Relaxed surfaces of Sb2Te2Se (R-3m)

Miller indices refer to the conventional cell with roughly a = 4.2 Å, c = 30.3 Å. A slab's termination, or an adsorbate's site, needn't be the most stable one. Unless it was free, the lattice is the bulk crystal's, which may come from another functional.

A (0001) slab (4 Sb, 2 Se and 4 Te atoms), relaxed in r2SCAN+rVV10:
10
Lattice="4.1993 0 0 -2.0996 3.6367 0 0 0 31.4792" pbc="T T F"
Te 0 0 7.151
Sb 2.1 1.212 8.873
Se 0 2.424 10.66
Sb 0 0 12.439
Te 2.1 1.212 14.173
Te 0 2.424 17.306
Sb 0 0 19.041
Se 2.1 1.212 20.819
Sb 0 2.424 22.607
Te 0 0 24.328
